Relaxed crystal structures

LiGe2VO6 (P21/c), relaxed in r2SCAN+U:
{"group": "P2_1/c", "cell": {"a": 9.864, "b": 8.747, "c": 5.393, "beta": 108.12}, "sites": [["Li", "4e", 0.2549, 0.0098, 0.2146], ["V", "4e", 0.2518, 0.6572, 0.2105], ["Ge", "4e", 0.0464, 0.3431, 0.2868], ["Ge", "4e", 0.5533, 0.8406, 0.2342], ["O", "4e", 0.8597, 0.3348, 0.1843], ["O", "4e", 0.1199, 0.5214, 0.2943], ["O", "4e", 0.1172, 0.2913, 0.6187], ["O", "4e", 0.3656, 0.833, 0.1136], ["O", "4e", 0.635, 0.003, 0.3937], ["O", "4e", 0.6112, 0.6874, 0.4578]]}

LiVSi2O6 (P21/c), relaxed in r2SCAN+U:
{"group": "P2_1/c", "cell": {"a": 9.604, "b": 8.608, "c": 5.285, "beta": 109.26}, "sites": [["Li", "4e", 0.2487, 0.0079, 0.2344], ["V", "4e", 0.2503, 0.6557, 0.2331], ["Si", "4e", 0.0491, 0.34, 0.2832], ["Si", "4e", 0.5494, 0.8399, 0.256], ["O", "4e", 0.869, 0.3353, 0.1734], ["O", "4e", 0.1201, 0.5097, 0.3152], ["O", "4e", 0.1087, 0.2681, 0.5866], ["O", "4e", 0.3688, 0.837, 0.1429], ["O", "4e", 0.6262, 0.0041, 0.3593], ["O", "4e", 0.6044, 0.7226, 0.5131]]}

LiVSi2O6 (Pbcn), relaxed in r2SCAN+U:
{"group": "Pbcn", "cell": {"a": 9.114, "b": 8.578, "c": 5.318}, "sites": [["Li", "4c", 0, 0.2619, 0.25], ["V", "4c", 0, 0.0937, 0.75], ["Si", "8d", 0.2963, 0.091, 0.0944], ["O", "8d", 0.1171, 0.0881, 0.0884], ["O", "8d", 0.3713, 0.2596, 0.088], ["O", "8d", 0.3542, 0.9923, 0.3361]]}

LiGe2VO6 (P-1), relaxed in r2SCAN+U:
{"group": "P-1", "cell": {"a": 4.901, "b": 4.924, "c": 9.358, "alpha": 75.21, "beta": 75.77, "gamma": 60.38}, "sites": [["Li", "2i", 0.0738, 0.0623, 0.3046], ["Ge", "2i", 0.1707, 0.171, 0.9877], ["Ge", "2i", 0.4304, 0.4213, 0.2329], ["V", "2i", 0.321, 0.3131, 0.5306], ["O", "2i", 0.0907, 0.3869, 0.3633], ["O", "2i", 0.1238, 0.8134, 0.1144], ["O", "2i", 0.185, 0.5477, 0.8861], ["O", "2i", 0.3235, 0.923, 0.6357], ["O", "2i", 0.3962, 0.6635, 0.3671], ["O", "2i", 0.4559, 0.1199, 0.114]]}

LiSn2VO6 (R-3), relaxed in r2SCAN+U:
{"group": "R-3", "cell": {"a": 5.23, "c": 28.488}, "sites": [["Li", "6c", 0, 0, 0.0505], ["Sn", "6c", 0, 0, 0.1696], ["V", "6c", 0, 0, 0.321], ["Sn", "6c", 0, 0, 0.4209], ["O", "18f", 0.6255, 0.6568, 0.0402], ["O", "18f", 0.6792, 1.0029, 0.1272]]}

LiVSi2O6 (C2/c), relaxed in r2SCANh:
{"group": "C2/c", "cell": {"a": 9.632, "b": 8.565, "c": 5.305, "beta": 109.71}, "sites": [["Li", "4e", 0, 0.2607, 0.25], ["V", "4e", 0, 0.9068, 0.25], ["Si", "8f", 0.2971, 0.091, 0.2715], ["O", "8f", 0.1173, 0.0879, 0.1579], ["O", "8f", 0.3708, 0.2601, 0.33], ["O", "8f", 0.3553, 0.9973, 0.06]]}

NaVSi2O6 (Pbcn), relaxed in r2SCAN+U:
{"group": "Pbcn", "cell": {"a": 9.251, "b": 8.734, "c": 5.307}, "sites": [["Na", "4c", 0, 0.2952, 0.25], ["V", "4c", 0, 0.0949, 0.75], ["Si", "8d", 0.2913, 0.0906, 0.1174], ["O", "8d", 0.1159, 0.0805, 0.0942], ["O", "8d", 0.3624, 0.2576, 0.1123], ["O", "8d", 0.3518, 1.0005, 0.3667]]}

KVSi2O6 (C2/c), relaxed in r2SCAN+U:
{"group": "C2/c", "cell": {"a": 9.721, "b": 9.072, "c": 5.347, "beta": 104.11}, "sites": [["K", "4e", 0, 0.1946, 0.25], ["V", "4e", 0, 0.5956, 0.25], ["Si", "8f", 0.2123, 0.0878, 0.7914], ["O", "8f", 0.1151, 0.4343, 0.132], ["O", "8f", 0.1451, 0.249, 0.7321], ["O", "8f", 0.1552, 0.0106, 1.0254]]}
